Relaxed point defects in AlInP2 (Pna21)

Each is one defect in a periodic cell, named by the atoms that it adds and removes. Nearby atoms may have rearranged, and its site needn't be the most stable one. Unless it was free, the lattice is the bulk crystal's, which may come from another functional.

One P vacancy (Al12In12P23, charge +3), relaxed in r2SCAN:
47
Lattice="-6.9339 0 6.5944 0 -8.0266 6.5944 6.9339 8.0266 6.5944" pbc="T T T"
P 0.508 0.849 2.325
Al -0.573 -1.034 3.27
P -0.517 -0.858 5.656
P 3.013 4.928 5.712
P -4.123 1.115 5.841
P -0.695 -5.177 5.858
P 2.813 1.107 5.88
P -0.658 2.895 5.87
In 0.589 -3.062 5.975
In -2.898 -1 6.541
Al 0.581 0.996 6.587
Al 4.043 2.988 6.612
P -3.043 -4.895 8.93
P 0.536 0.891 8.949
P -2.968 3.055 8.959
P 3.928 3.103 8.969
P -2.869 -1.098 9.108
P 0.662 5.117 9.092
P -6.268 -2.938 9.203
P 4.161 -1.045 9.155
P 4.121 6.925 9.162
In -4.109 -7.049 9.879
Al -4.008 -2.996 9.917
In -4.115 1.003 9.946
In -0.539 3.03 9.904
In 6.289 2.974 9.86
Al 2.906 5.028 9.873
In -0.898 -5.458 10.002
Al -0.855 -0.548 10.044
In 2.883 1.02 9.968
Al 3.474 -3.028 10.06
P 2.965 4.921 12.246
P -3.874 -3.095 12.281
P -0.487 -0.882 12.284
P -0.467 7.097 12.259
P 2.815 1.098 12.484
P -0.655 2.911 12.457
Al -6.358 -7.051 13.138
In 0.613 -3.019 13.135
Al -2.914 -5.046 13.185
In -2.861 -0.968 13.213
In 4.115 -0.968 13.215
Al 0.575 1.031 13.193
Al 3.993 3.02 13.152
In 0.616 4.998 13.21
P 0.481 0.898 15.552
Al -0.51 -1.008 16.485

One P vacancy (Al12In12P23, charge -3), loosely relaxed in r2SCAN:
47
Lattice="-6.9339 0 6.5944 0 -8.0266 6.5944 6.9339 8.0266 6.5944" pbc="T T T"
Al -0.11 -0.258 2.834
P -0.393 -0.796 5.465
P 2.969 4.905 5.674
P -0.628 -5.179 5.936
P -4.256 1.065 5.94
P 2.853 1.135 5.947
P -0.718 2.891 5.929
In 0.581 -2.954 6.563
In -2.727 -0.924 6.567
Al 0.573 1.013 6.628
Al 4.059 3.015 6.626
Al 0.41 -7.246 6.894
P -3.071 -4.928 8.968
P 0.496 0.861 9.008
P -3.111 2.965 9.021
P 3.994 3.158 9.002
P 4.087 -1.17 9.133
P -2.734 -1.103 9.138
P 0.604 -3.062 9.161
P -6.294 -2.682 9.152
P 0.685 5.093 9.162
P 4.27 7.045 9.161
In -0.584 -5.464 9.828
Al -4.023 -2.972 9.816
In -4.129 -7.037 9.926
Al 2.861 -3.082 9.869
Al -0.52 -1.105 9.885
In -4.467 0.776 9.92
In 2.893 1.005 9.87
In -0.678 2.975 9.872
In 6.402 3.14 9.946
Al 3.001 5.126 9.881
P -3.953 -3.126 12.232
P -0.533 7.071 12.166
P -0.463 -0.925 12.272
P 3.036 4.971 12.256
P 2.81 1.118 12.437
P -0.633 2.927 12.455
Al -2.973 -5.066 13.232
In 0.585 -3.075 13.193
In -2.87 -1.011 13.157
In 4.065 -0.998 13.212
Al 0.559 1.008 13.179
Al 4.031 3.025 13.201
In 0.652 5.046 13.209
P 0.418 0.925 15.552
Al -0.585 -1.04 16.418

One P vacancy (Al12In12P23, charge +1), relaxed in r2SCAN:
47
Lattice="-6.9339 0 6.5944 0 -8.0266 6.5944 6.9339 8.0266 6.5944" pbc="T T T"
Al -0.646 -1.255 3.449
P -0.477 -0.898 5.732
P 2.987 4.93 5.654
P -0.642 2.896 5.84
P -0.658 -5.063 5.861
P -4.068 1.107 5.861
P 2.772 1.118 5.852
In 0.681 -2.999 6.631
In -2.867 -1.026 6.65
Al 0.561 1.038 6.649
Al 4.007 3.01 6.571
P -2.824 -4.938 8.984
P 0.457 0.89 9.001
P -3.039 3.112 8.953
P 3.93 3.103 8.959
P 4.136 -1.07 9.147
P -6.231 -2.932 9.155
P 0.647 -2.894 9.168
P -2.934 -0.988 9.193
P 0.65 5.096 9.156
P 4.136 6.939 9.151
In -4.026 -6.987 9.873
In -0.323 -5.23 9.851
Al -3.937 -3.012 9.887
Al 2.912 -2.958 9.866
Al -0.629 -0.997 9.904
In 2.839 0.996 9.903
In -4.437 1.127 9.857
In -0.66 2.998 9.898
In 6.301 3 9.86
Al 2.905 5.01 9.897
P -3.919 -3.095 12.257
P -0.484 -0.903 12.271
P 2.999 4.906 12.276
P -0.495 7.096 12.274
P 2.806 1.108 12.464
P -0.671 2.902 12.463
Al -6.348 -6.978 12.76
Al -2.882 -4.988 13.185
In 0.613 -3.023 13.176
In -2.858 -0.962 13.173
In 4.051 -0.996 13.176
Al 0.555 1.003 13.182
Al 4.022 2.986 13.211
In 0.621 4.976 13.179
P 0.521 0.907 15.57
Al -0.544 -1.008 16.461

One P vacancy (Al12In12P23, charge -1), relaxed in r2SCAN:
47
Lattice="-6.9339 0 6.5944 0 -8.0266 6.5944 6.9339 8.0266 6.5944" pbc="T T T"
Al -0.602 -0.631 3.37
P 2.744 1.124 5.642
P -0.412 -0.9 5.719
P 3.014 4.959 5.663
P -3.98 1.119 5.759
P -0.618 2.93 5.95
P -0.576 -5.192 5.964
Al 3.993 2.974 6.513
In -2.794 -1.013 6.581
Al 0.599 1.027 6.644
In 0.647 -3.044 6.678
P 3.945 3.102 8.938
P -3.032 -4.884 8.976
P 0.505 0.837 9.009
P -3.032 3.076 8.954
P -2.809 -1.096 9.131
P 4.109 -1.12 9.139
P 0.575 -3.145 9.235
P -6.35 -2.683 9.212
P 0.645 5.122 9.177
P 4.122 6.962 9.154
In -4.477 0.926 9.353
In -4.128 -7.003 9.804
Al -4.058 -2.955 9.871
Al 2.862 -3.034 9.865
Al -0.55 -1.12 9.881
In 2.881 0.99 9.917
In -0.641 2.97 9.879
In 6.326 3.115 9.948
Al 2.918 5.019 9.884
In -0.686 -5.599 9.977
P -3.944 -3.093 12.255
P -0.484 -0.895 12.259
P 3.015 4.9 12.262
P -0.399 7.18 12.321
P 2.828 1.114 12.476
P -0.654 2.929 12.456
In -2.9 -0.926 13.12
Al -2.858 -4.977 13.186
In 0.633 -2.989 13.196
In 4.132 -0.978 13.191
Al 0.552 1.018 13.17
Al 4.066 3 13.225
In 0.634 5.02 13.24
Al -6.106 -7.055 13.288
P 0.414 0.956 15.553
Al -0.561 -0.981 16.506

One P vacancy (Al12In12P23, charge +2, atomic moments summing to 0.3 μB), relaxed in r2SCAN:
47
Lattice="-6.9339 0 6.5944 0 -8.0266 6.5944 6.9339 8.0266 6.5944" pbc="T T T"
P 0.47 0.902 2.351
Al -0.573 -1.003 3.292
P -0.507 -0.891 5.684
P 2.99 4.92 5.698
P -4.125 1.104 5.846
P -0.646 2.902 5.82
P -0.702 -5.187 5.856
P 2.814 1.099 5.854
In 0.578 -3.082 6.218
In -2.895 -1.006 6.559
Al 0.574 1.006 6.563
Al 4.031 2.984 6.596
P 0.523 0.886 8.936
P -2.95 3.048 8.936
P -2.99 -4.902 8.956
P 3.933 3.098 8.963
P -2.867 -1.119 9.124
P 4.135 -1.082 9.148
P 0.658 5.106 9.131
P -6.284 -2.912 9.178
P 4.122 6.91 9.164
In -4.057 -7.039 9.885
In -0.622 -5.02 9.854
Al -4.035 -3.021 9.901
In -4.117 0.994 9.901
In 2.877 1.005 9.941
In -0.559 3.012 9.915
In 6.305 2.998 9.861
Al 2.908 5.017 9.882
Al 3.27 -3.057 9.994
Al -0.791 -0.671 10.011
P -3.91 -3.109 12.283
P -0.481 -0.904 12.287
P 2.965 4.912 12.253
P -0.479 7.1 12.262
P 2.806 1.095 12.474
P -0.659 2.898 12.462
Al -6.361 -7.058 13.17
Al -2.892 -5.052 13.156
In 0.602 -3.049 13.181
In -2.866 -0.981 13.196
In 4.098 -0.982 13.209
Al 0.568 1.015 13.202
Al 3.987 3.013 13.183
In 0.607 4.998 13.203
P 0.493 0.895 15.568
Al -0.529 -1.014 16.49

One P vacancy (Al12In12P23, charge -2, atomic moments summing to 0.4 μB), loosely relaxed in r2SCAN:
47
Lattice="-6.9339 0 6.5944 0 -8.0266 6.5944 6.9339 8.0266 6.5944" pbc="T T T"
Al -0.249 -0.348 2.973
P -0.388 -0.817 5.506
P 2.969 4.919 5.671
P 2.808 1.127 5.836
P -4.186 1.076 5.905
P -0.7 2.914 5.949
P -0.612 -5.196 5.968
In -2.739 -0.953 6.542
In 0.596 -2.979 6.592
Al 0.566 1.024 6.625
Al 4.037 3.005 6.582
P -3.078 -4.916 8.978
P 0.496 0.859 8.999
P -3.094 3.004 9.002
P 3.988 3.132 8.976
P 4.096 -1.153 9.141
P -2.748 -1.12 9.114
P 4.26 7.042 9.15
P 0.584 -3.076 9.178
P -6.312 -2.692 9.173
P 0.693 5.112 9.17
Al -4.044 -2.971 9.835
In -4.403 0.815 9.763
In -4.13 -7.03 9.899
In -0.643 -5.472 9.897
Al 2.847 -3.057 9.871
Al -0.527 -1.098 9.887
In 2.885 1.002 9.887
In -0.656 2.983 9.87
Al 3.007 5.095 9.875
In 6.385 3.115 9.958
P -3.954 -3.111 12.239
P -0.501 7.081 12.224
P -0.478 -0.911 12.268
P 3.04 4.944 12.25
P 2.807 1.118 12.448
P -0.642 2.924 12.451
Al -2.951 -5.035 13.218
In 0.59 -3.039 13.201
In -2.882 -0.987 13.154
In 4.069 -0.994 13.197
Al 0.552 1.01 13.179
Al 4.039 3.011 13.217
In 0.657 5.017 13.223
Al -6.396 -7.221 13.441
P 0.421 0.927 15.557
Al -0.571 -1.023 16.452

One P vacancy (Al12In12P23, charge -4, atomic moments summing to 0.4 μB), relaxed in r2SCAN:
47
Lattice="-6.9339 0 6.5944 0 -8.0266 6.5944 6.9339 8.0266 6.5944" pbc="T T T"
Al -0.216 -0.369 2.866
P -0.408 -0.843 5.493
P 2.986 4.907 5.672
P -0.638 -5.187 5.941
P 2.842 1.13 5.904
P -0.703 2.87 5.853
P -4.254 1.072 5.955
In 0.568 -2.968 6.624
In -2.736 -0.928 6.591
Al 0.565 1.001 6.6
Al 4.048 2.999 6.617
Al 0.429 -7.17 7.025
P -3.025 -4.929 8.972
P 0.493 0.892 8.992
P -3.077 3.015 9.004
P 3.983 3.149 8.992
P 4.113 -1.148 9.135
P 0.637 -3.001 9.207
P -6.292 -2.732 9.155
P -2.754 -1.093 9.166
P 0.663 5.1 9.15
P 4.211 6.985 9.166
In -0.472 -5.54 9.679
Al -4.017 -2.988 9.824
In -4.551 0.835 9.817
In -4.1 -7.03 9.94
Al 2.883 -3.054 9.87
Al -0.519 -1.071 9.88
In 2.889 1.003 9.87
In -0.679 2.993 9.867
Al 2.954 5.094 9.876
In 6.392 3.136 9.965
P -3.964 -3.133 12.239
P -0.495 7.136 12.209
P -0.464 -0.916 12.271
P 3.027 4.961 12.255
P 2.809 1.113 12.442
P -0.635 2.928 12.454
In -2.877 -1.007 13.147
Al -2.939 -5.065 13.215
In 0.58 -3.096 13.161
In 4.089 -1.002 13.218
Al 0.558 1.01 13.191
Al 4.029 3.023 13.207
In 0.644 5.061 13.206
P 0.435 0.931 15.562
Al -0.568 -1.018 16.451

One Al vacancy (Al11In12P24, charge -3), relaxed in r2SCAN:
47
Lattice="-6.9339 0 6.5944 0 -8.0266 6.5944 6.9339 8.0266 6.5944" pbc="T T T"
P 0.457 0.865 2.253
Al -0.514 -0.944 3.323
P -0.436 -0.936 5.706
P 3.012 4.932 5.666
P -0.647 -5.268 5.89
P -4.207 1.116 5.902
P 2.822 1.101 5.863
P -0.63 2.927 5.871
In -2.862 -0.898 6.536
In 0.539 -3.157 6.553
Al 0.565 0.999 6.583
Al 4.026 3.002 6.591
P -2.986 -4.918 8.94
P 0.468 0.89 8.973
P -3.01 3.082 8.952
P 3.933 3.123 8.965
P 0.642 -2.951 9.148
P -6.29 -2.896 9.13
P -2.818 -1.11 9.14
P 4.116 -1.124 9.141
P 4.146 6.926 9.141
P 0.655 5.124 9.156
In -0.587 -5.132 9.87
Al -4.033 -3.016 9.868
Al 2.896 -3.023 9.876
Al -0.57 -1.043 9.874
In -4.198 0.965 9.857
In 2.859 0.994 9.903
In -0.637 3.02 9.893
Al 2.919 5.055 9.905
In -4.05 -7.023 9.987
In 6.32 3.044 9.987
P -3.953 -3.148 12.259
P -0.472 -0.903 12.259
P 2.953 4.954 12.277
P 2.806 1.118 12.465
P -0.661 2.898 12.459
Al -2.902 -5.114 13.134
In 4.208 -0.966 13.148
Al 4.077 3.053 13.132
In 0.539 5.127 13.129
In 0.643 -3.02 13.191
In -2.87 -1.03 13.169
Al 0.563 1.008 13.219
P 0.472 0.9 15.582
Al -0.571 -1.011 16.563
P -0.401 -0.738 18.869

One Al vacancy (Al11In12P24, charge -2, atomic moments summing to 0.5 μB), relaxed in r2SCAN:
47
Lattice="-6.9339 0 6.5944 0 -8.0266 6.5944 6.9339 8.0266 6.5944" pbc="T T T"
P 0.485 0.876 2.234
Al -0.497 -0.934 3.312
P -0.451 -0.923 5.7
P 3.019 4.954 5.671
P -4.13 1.052 5.841
P -0.636 -5.272 5.892
P 2.812 1.106 5.877
P -0.68 2.903 5.867
In 0.522 -3.149 6.57
In -2.846 -0.996 6.58
Al 0.553 1.003 6.599
Al 4.024 3.013 6.59
P -2.981 -4.919 8.946
P 0.468 0.891 8.98
P -3.017 3.083 8.983
P 3.934 3.123 8.959
P -6.291 -2.896 9.138
P 0.66 5.125 9.143
P 4.159 6.927 9.143
P 0.638 -2.947 9.157
P -2.821 -1.117 9.162
P 4.123 -1.117 9.154
In -4.084 -7.034 9.89
In -0.578 -5.134 9.867
Al -4.037 -3.024 9.879
Al 2.893 -3.011 9.883
Al -0.568 -1.039 9.882
In -4.19 0.959 9.887
In 2.861 1 9.898
In -0.628 3.026 9.887
Al 2.922 5.047 9.89
In 6.303 3.06 9.993
P -3.982 -3.13 12.269
P -0.481 -0.901 12.262
P 2.96 4.922 12.265
P -0.663 2.917 12.449
P 2.807 1.125 12.46
Al 4.087 3.038 13.136
Al -2.955 -5.059 13.192
In 0.626 -3.024 13.179
In -2.87 -1.02 13.183
In 4.205 -0.931 13.167
Al 0.558 1.016 13.199
In 0.57 5.104 13.151
P 0.451 0.924 15.561
Al -0.55 -1.004 16.524
P -0.368 -0.755 18.849

One In vacancy (Al12In11P24, charge -3), relaxed in r2SCAN:
47
Lattice="-6.9339 0 6.5944 0 -8.0266 6.5944 6.9339 8.0266 6.5944" pbc="T T T"
P 0.482 0.931 2.391
Al -0.564 -0.99 3.289
P -0.452 -0.91 5.667
P 2.824 4.892 5.691
P -0.661 -5.119 5.848
P -4.152 1.095 5.855
P 2.813 1.095 5.885
P -0.627 2.997 5.928
Al 3.997 3.083 6.522
In 0.643 -3.022 6.622
In -2.835 -0.99 6.593
Al 0.516 1.079 6.562
P -2.974 3.116 8.947
P 3.931 3.139 8.945
P -2.976 -4.914 8.974
P 0.467 0.924 8.952
P 0.675 5.154 9
P -6.277 -2.898 9.142
P 4.15 -1.115 9.139
P 4.122 6.903 9.14
P 0.67 -2.888 9.165
P -2.792 -1.098 9.161
In -0.545 3.132 9.845
In -4.087 -7.046 9.868
Al -4.018 -2.995 9.896
In -4.051 1.023 9.922
In 2.863 0.989 9.858
In 6.308 3.006 9.859
Al 2.816 5.039 9.874
In -0.6 -4.978 10.026
Al 2.943 -3.004 9.963
Al -0.532 -0.964 9.978
P -3.922 -3.115 12.268
P -0.359 -1.035 12.295
P 3.005 4.916 12.27
P -0.509 7.147 12.272
P 2.809 1.094 12.446
P -0.656 2.904 12.44
In 4.004 -1.114 13.125
In -2.706 -0.991 13.142
Al 0.513 0.944 13.111
In 0.596 5.01 13.146
Al -6.396 -7.026 13.201
Al -2.84 -5.06 13.152
Al 4.021 2.986 13.187
P 0.467 0.889 15.534
Al -0.507 -1.079 16.475

One In vacancy (Al12In11P24, charge -2, atomic moments summing to 0.5 μB), loosely relaxed in r2SCAN:
47
Lattice="-6.9339 0 6.5944 0 -8.0266 6.5944 6.9339 8.0266 6.5944" pbc="T T T"
P 0.485 0.922 2.381
Al -0.561 -0.992 3.288
P 2.988 4.903 5.631
P -0.462 -0.907 5.663
P -0.666 -5.119 5.851
P -4.137 1.104 5.852
P 2.816 1.062 5.879
P -0.6 2.974 5.893
In 0.635 -3.021 6.602
In -2.839 -0.986 6.595
Al 0.539 1.051 6.575
Al 3.999 2.999 6.582
P -2.968 3.107 8.95
P -2.983 -4.914 8.974
P 0.463 0.923 8.956
P 3.926 3.134 8.974
P 0.68 5.151 8.977
P 0.631 -2.888 9.15
P 4.148 -1.111 9.149
P -6.276 -2.902 9.156
P -2.793 -1.099 9.16
P 4.112 6.907 9.167
In -0.536 3.133 9.839
In -4.099 -7.035 9.872
Al -4.016 -2.992 9.896
Al 2.9 -3.007 9.861
In -4.055 1.008 9.91
In 2.851 0.985 9.867
In 6.312 3.006 9.871
Al 2.805 5.036 9.887
In -0.606 -4.995 9.982
Al -0.544 -0.956 9.984
P -3.921 -3.107 12.268
P -0.339 -1.045 12.299
P 2.994 4.924 12.277
P -0.518 7.131 12.273
P 2.779 1.126 12.448
P -0.674 2.924 12.434
Al 0.486 0.953 13.124
Al -6.393 -7.024 13.195
Al -2.839 -5.028 13.16
In -2.692 -1.011 13.151
In 4 -1.006 13.193
Al 4.019 3.002 13.191
In 0.598 5.01 13.171
P 0.455 0.889 15.541
Al -0.503 -1.088 16.473

One interstitial P atom (Al12In12P25, charge +1), loosely relaxed in r2SCAN:
49
Lattice="-6.9339 0 6.5944 0 -8.0266 6.5944 6.9339 8.0266 6.5944" pbc="T T T"
P 0.465 0.97 2.436
Al -0.516 -0.97 3.298
P 3.047 4.893 5.602
P -0.481 -0.876 5.671
P -4.205 0.988 5.76
P -0.65 -5.108 5.861
P 2.825 1.104 5.891
P -0.741 2.93 6.161
In 0.552 -3 6.624
In -2.829 -0.993 6.585
Al 4.063 2.994 6.567
Al 0.588 0.968 6.659
P -1.649 3.905 8.118
P -3.614 3.078 8.666
P 4.013 3.092 8.945
P -3.035 -4.913 9.001
P 0.642 0.819 9.009
P -6.288 -2.875 9.105
P -2.798 -1.071 9.131
P 4.213 6.945 9.124
P 0.539 -2.853 9.192
P 4.195 -1.184 9.155
P 0.922 5.245 9.175
In -4.105 -7.093 9.808
Al 2.798 -2.952 9.85
Al -4.06 -2.946 9.816
In -0.686 -4.951 9.939
Al -0.593 -0.953 9.935
In 3.015 0.951 9.927
In -0.109 3.013 9.928
In 6.376 3.042 9.89
Al 3.113 5.044 9.918
In -4.082 0.936 9.951
P -4.056 -2.996 12.169
P -0.472 -0.894 12.283
P 3.034 4.91 12.283
P -0.468 7.138 12.258
P -0.625 2.92 12.404
P 2.842 1.097 12.475
Al -3.246 -5.027 12.915
Al -6.407 -7.003 13.221
In 0.749 -2.925 13.21
In -2.825 -1.024 13.217
In 4.111 -1.018 13.168
Al 0.581 1.021 13.167
Al 4.052 2.996 13.213
In 0.637 5.03 13.153
P 0.461 0.919 15.526
Al -0.484 -1.01 16.489

One interstitial P atom (Al12In12P25, charge +3), loosely relaxed in r2SCAN:
49
Lattice="-6.9339 0 6.5944 0 -8.0266 6.5944 6.9339 8.0266 6.5944" pbc="T T T"
P 0.4 0.907 2.349
Al -0.598 -0.99 3.311
P -0.483 -0.918 5.686
P 3.006 4.915 5.701
P -0.671 -5.115 5.856
P -4.144 1.106 5.868
P 2.816 1.079 5.935
P -0.646 2.924 5.866
In -2.922 -1.07 6.409
Al 0.544 1.004 6.545
In 0.603 -3.042 6.567
Al 4.016 3.003 6.608
P -1.746 0.961 8.311
P -2.936 2.991 8.936
P -2.994 -4.875 8.972
P 0.373 0.938 8.997
P 3.928 3.114 8.967
P 0.731 -2.979 9.127
P 4.143 -1.14 9.147
P -2.701 -0.983 9.089
P 0.68 5.2 9.123
P -6.299 -2.868 9.17
P 4.099 6.939 9.192
In -4.101 -7.005 9.895
In -0.632 -5.002 9.896
Al -4.097 -3.055 9.925
In 6.323 3.036 9.901
Al 2.902 5.034 9.896
Al 2.93 -2.99 9.966
Al -0.44 -1.126 9.972
In -4.293 1.008 10.029
In 3.089 0.999 10.027
In -0.532 3.235 10.052
P -3.952 -3.083 12.265
P -0.466 -0.908 12.295
P 2.925 4.845 12.253
P -0.487 7.127 12.271
P 2.815 1.082 12.517
P -0.665 2.912 12.525
Al -2.913 -5.02 13.11
Al -6.393 -7.014 13.163
In 0.632 -3.023 13.18
In -2.828 -1.019 13.195
In 4.103 -1.009 13.235
Al 0.563 1.002 13.207
Al 4.033 2.999 13.197
In 0.588 5.037 13.221
P 0.465 0.938 15.567
Al -0.542 -0.959 16.505

One interstitial P atom (Al12In12P25, charge -1), loosely relaxed in r2SCAN:
49
Lattice="-6.9339 0 6.5944 0 -8.0266 6.5944 6.9339 8.0266 6.5944" pbc="T T T"
P 0.439 0.85 2.411
Al -0.529 -1.061 3.334
P -0.415 -0.926 5.713
P 3.024 4.935 5.655
P 2.822 1.148 5.823
P -0.61 -5.144 5.902
P -4.079 1.063 5.895
P -0.64 2.902 5.925
Al 0.605 1.005 6.642
Al 4.064 3.017 6.568
In 0.658 -3.04 6.691
In -2.785 -1.017 6.65
P 2.974 -0.942 8.834
P -3.011 -5.002 8.999
P 0.369 0.988 9
P -3.113 2.978 8.985
P 4.085 3.077 8.96
P 0.574 -3.052 9.235
P -6.247 -2.949 9.173
P -2.775 -1.186 9.201
P 0.882 5.01 9.189
P 4.177 6.878 9.152
In -4.044 -7.114 9.932
Al -4.002 -3.073 9.898
Al 2.889 -3.057 9.887
Al -0.496 -1.03 9.889
In -4.117 0.885 9.881
In 6.416 2.958 9.943
In -0.742 3.117 9.875
Al 3.081 4.948 9.923
In -0.679 -5.081 9.968
In 2.734 1.206 9.985
P -3.944 -3.162 12.253
P -0.427 -0.901 12.261
P 3.065 4.902 12.302
P -0.401 7.124 12.295
P 2.849 1.116 12.507
P -0.621 2.918 12.451
In -2.855 -1.014 13.086
Al -6.324 -7.038 13.243
Al -2.885 -5.037 13.233
In 0.643 -3.011 13.236
In 4.135 -1.013 13.16
Al 0.585 1.004 13.193
Al 4.082 2.989 13.236
In 0.669 4.991 13.204
P -2.014 -2.099 15.514
P 0.545 0.864 15.57
Al -0.274 -1.088 16.541

One interstitial P atom (Al12In12P25, charge -3), relaxed in r2SCAN:
49
Lattice="-6.9339 0 6.5944 0 -8.0266 6.5944 6.9339 8.0266 6.5944" pbc="T T T"
P 0.534 0.789 2.377
Al -0.507 -1.085 3.297
P 2.958 4.928 5.517
P -0.456 -0.968 5.664
P -0.636 -5.2 5.831
P -4.105 1.071 5.83
P 2.846 1.087 5.861
P -0.637 2.728 5.949
Al 4.01 3.031 6.524
In -2.82 -1.027 6.592
In 0.625 -3.076 6.723
Al 0.65 0.81 6.879
P 1.698 -0.957 8.418
P -3.048 -4.994 8.918
P 3.988 3.038 8.914
P -3.18 3.293 8.914
P -2.758 -1.083 9.139
P 0.123 1.332 9.138
P 0.822 5.152 9.073
P 4.193 6.868 9.093
P -6.225 -2.985 9.186
P 0.306 -3.256 9.269
Al 2.673 -2.749 9.669
Al -0.377 -0.963 9.718
In 2.75 0.924 9.748
Al 3.012 4.947 9.848
In -4.057 -7.102 9.851
Al -3.948 -3.008 9.88
In -4.007 1.054 9.888
In 6.348 2.923 9.866
In -0.86 3.427 9.896
In -0.768 -5.31 10.005
P -0.44 -0.941 12.138
P 3.042 4.871 12.235
P -3.922 -3.122 12.25
P 2.83 1.063 12.344
P -0.377 7.073 12.267
P -0.665 2.954 12.437
Al 0.569 0.97 13.045
In 0.595 -3.075 13.084
In 4.105 -1.046 13.077
Al 4.051 2.925 13.14
Al -6.343 -7.07 13.204
Al -2.884 -5.031 13.179
In 0.68 4.967 13.226
In -2.796 -1.013 13.309
P 0.561 0.912 15.452
P -2.419 -1.158 15.841
Al -0.271 -0.998 16.48

One interstitial P atom (Al12In12P25, charge +2, atomic moments summing to 0.5 μB), loosely relaxed in r2SCAN:
49
Lattice="-6.9339 0 6.5944 0 -8.0266 6.5944 6.9339 8.0266 6.5944" pbc="T T T"
P 0.38 0.912 2.349
Al -0.594 -0.998 3.311
P -0.482 -0.916 5.68
P 3 4.922 5.688
P -0.666 -5.117 5.852
P -4.142 1.102 5.857
P 2.8 1.089 5.914
P -0.649 2.923 5.861
In -2.902 -1.044 6.457
In 0.612 -3.036 6.564
Al 0.53 1.005 6.574
Al 4.012 3.002 6.594
P -1.73 0.965 8.529
P -2.991 -4.894 8.961
P 0.488 0.938 9.002
P -2.993 3.043 8.952
P 3.939 3.108 8.959
P 0.705 -2.942 9.127
P 4.159 -1.126 9.143
P -2.787 -1.043 9.11
P 0.686 5.189 9.126
P -6.29 -2.877 9.167
P 4.102 6.927 9.183
In -4.085 -7.012 9.893
In -0.635 -4.987 9.9
Al -4.076 -3.056 9.912
Al 2.918 -2.971 9.941
In 6.328 3.033 9.893
Al 2.909 5.023 9.895
Al -0.478 -1.087 9.962
In -4.293 0.991 10.002
In 3.057 0.992 9.991
In -0.54 3.204 10.024
P -3.945 -3.105 12.262
P -0.476 -0.901 12.29
P 2.942 4.86 12.252
P -0.48 7.124 12.265
P 2.822 1.083 12.499
P -0.666 2.914 12.511
Al -2.905 -5.04 13.142
Al -6.389 -7.017 13.165
In 0.626 -3.021 13.175
In -2.849 -1.014 13.183
In 4.104 -1.007 13.227
Al 0.567 1.006 13.193
Al 4.033 2.999 13.188
In 0.602 5.029 13.215
P 0.481 0.934 15.557
Al -0.533 -0.964 16.496

One interstitial P atom (Al12In12P25, charge -2, atomic moments summing to 0.4 μB), loosely relaxed in r2SCAN:
49
Lattice="-6.9339 0 6.5944 0 -8.0266 6.5944 6.9339 8.0266 6.5944" pbc="T T T"
P 0.441 0.839 2.405
Al -0.524 -1.068 3.345
P -0.396 -0.921 5.716
P 3.013 4.929 5.658
P 2.81 1.17 5.824
P -0.621 -5.146 5.902
P -4.084 1.074 5.897
P -0.656 2.901 5.927
In -2.783 -1.02 6.644
Al 0.609 1.014 6.642
Al 4.045 3.018 6.566
In 0.659 -3.047 6.693
P 2.975 -0.931 8.841
P -3.003 -5.003 8.997
P 0.358 0.993 8.996
P -3.125 2.994 8.984
P 4.095 3.075 8.957
P 0.57 -3.055 9.233
P -6.247 -2.958 9.173
P -2.774 -1.186 9.218
P 0.888 4.997 9.186
P 4.185 6.867 9.178
In -4.033 -7.113 9.94
Al -4.006 -3.08 9.904
Al 2.877 -3.037 9.897
Al -0.487 -1.029 9.894
In -4.114 0.895 9.887
In 6.425 2.943 9.943
In -0.752 3.12 9.876
Al 3.081 4.937 9.934
In -0.672 -5.094 9.969
In 2.719 1.223 9.99
P -0.382 -0.895 12.247
P -3.965 -3.178 12.251
P 3.047 4.891 12.305
P -0.38 7.125 12.282
P -0.637 2.912 12.45
P 2.849 1.131 12.5
In -2.841 -1.015 13.065
Al -6.324 -7.035 13.234
Al -2.906 -5.038 13.233
In 0.648 -3.018 13.233
In 4.139 -1.01 13.161
Al 0.6 1.012 13.18
Al 4.067 2.987 13.233
In 0.663 4.981 13.201
P -2.017 -2.085 15.519
P 0.561 0.861 15.559
Al -0.259 -1.093 16.536

One interstitial Al atom (Al13In12P24, charge +3), loosely relaxed in r2SCAN:
49
Lattice="-6.9339 0 6.5944 0 -8.0266 6.5944 6.9339 8.0266 6.5944" pbc="T T T"
P 0.414 0.915 2.371
Al -0.599 -1.005 3.274
P -0.46 -0.912 5.654
P 2.979 4.904 5.666
P -0.652 -5.133 5.851
P -4.067 1.105 5.927
P 2.849 1.106 5.898
P -0.695 2.864 5.893
In -2.874 -1.169 6.391
Al 0.616 0.98 6.529
In 0.586 -3.047 6.589
Al 4.031 3.025 6.592
Al -1.941 1.063 7.997
P 0.291 0.93 8.905
P -2.969 3.063 8.92
P -3.024 -4.885 8.953
P 3.917 3.115 8.951
P -6.327 -2.891 9.139
P 0.646 -2.947 9.147
P 4.098 -1.137 9.138
P -2.776 -1.007 9.087
P 0.645 5.175 9.144
P 4.092 6.933 9.167
Al -4.091 -2.978 9.809
In -4.085 -7.013 9.891
In -0.673 -5.009 9.89
Al 2.861 -2.981 9.919
Al -0.527 -1.062 9.936
In 2.97 1.003 9.941
In 6.308 3.028 9.89
Al 2.888 5.03 9.864
In -4.251 1.008 9.999
In -0.565 3.156 9.998
P -4 -3.004 12.184
P 2.918 4.818 12.231
P -0.466 -0.927 12.277
P -0.482 7.128 12.265
P 2.791 1.077 12.462
P -0.666 2.889 12.491
Al -2.977 -4.876 13.06
Al -6.369 -7.027 13.192
In 0.617 -3.039 13.205
In -2.82 -0.997 13.19
In 4.083 -1.009 13.195
Al 0.556 0.986 13.21
Al 4.039 2.959 13.182
In 0.559 5.014 13.2
P 0.467 0.924 15.582
Al -0.574 -0.971 16.498
